Relaxed structures from a DFT study of a free-standing 2.97 nm thick (111) film of Nb (Im-3m); 31 atomic layers

They can include metastable forms, forms that only their symmetry keeps from distorting, and reference structures, such as a clean host or a free molecule. Many lattices were held, and may come from another functional.

A film (31 Nb atoms), relaxed in PBEsol:
31
Lattice="4.695 0 0 2.3475 4.066 0 0 0 43.8" pbc="T T F"
Nb 0 0 8.205
Nb 4.695 2.711 8.888
Nb 2.347 1.355 9.682
Nb 0 0 10.746
Nb 4.695 2.711 11.625
Nb 2.347 1.355 12.551
Nb 0 0 13.497
Nb 4.695 2.711 14.407
Nb 2.347 1.355 15.344
Nb 0 0 16.316
Nb 4.695 2.711 17.242
Nb 2.347 1.355 18.14
Nb 0 0 19.095
Nb 4.695 2.711 20.031
Nb 2.347 1.355 20.97
Nb 0 0 21.9
Nb 4.695 2.711 22.83
Nb 2.347 1.355 23.769
Nb 0 0 24.705
Nb 4.695 2.711 25.66
Nb 2.347 1.355 26.558
Nb 0 0 27.484
Nb 4.695 2.711 28.456
Nb 2.347 1.355 29.393
Nb 0 0 30.303
Nb 4.695 2.711 31.249
Nb 2.347 1.355 32.175
Nb 0 0 33.054
Nb 4.695 2.711 34.118
Nb 2.347 1.355 34.912
Nb 0 0 35.595

A film (31 Nb atoms), relaxed in r2SCAN:
31
Lattice="4.695 0 0 2.3475 4.066 0 0 0 43.8" pbc="T T F"
Nb 0 0 7.87
Nb 4.695 2.711 8.555
Nb 2.347 1.355 9.365
Nb 0 0 10.464
Nb 4.695 2.711 11.344
Nb 2.347 1.355 12.305
Nb 0 0 13.274
Nb 4.695 2.711 14.201
Nb 2.347 1.355 15.18
Nb 0 0 16.157
Nb 4.695 2.711 17.11
Nb 2.347 1.355 18.057
Nb 0 0 19.017
Nb 4.695 2.711 19.978
Nb 2.347 1.355 20.944
Nb 0 0 21.9
Nb 4.695 2.711 22.856
Nb 2.347 1.355 23.822
Nb 0 0 24.783
Nb 4.695 2.711 25.743
Nb 2.347 1.355 26.69
Nb 0 0 27.643
Nb 4.695 2.711 28.62
Nb 2.347 1.355 29.599
Nb 0 0 30.526
Nb 4.695 2.711 31.495
Nb 2.347 1.355 32.456
Nb 0 0 33.336
Nb 4.695 2.711 34.435
Nb 2.347 1.355 35.245
Nb 0 0 35.93
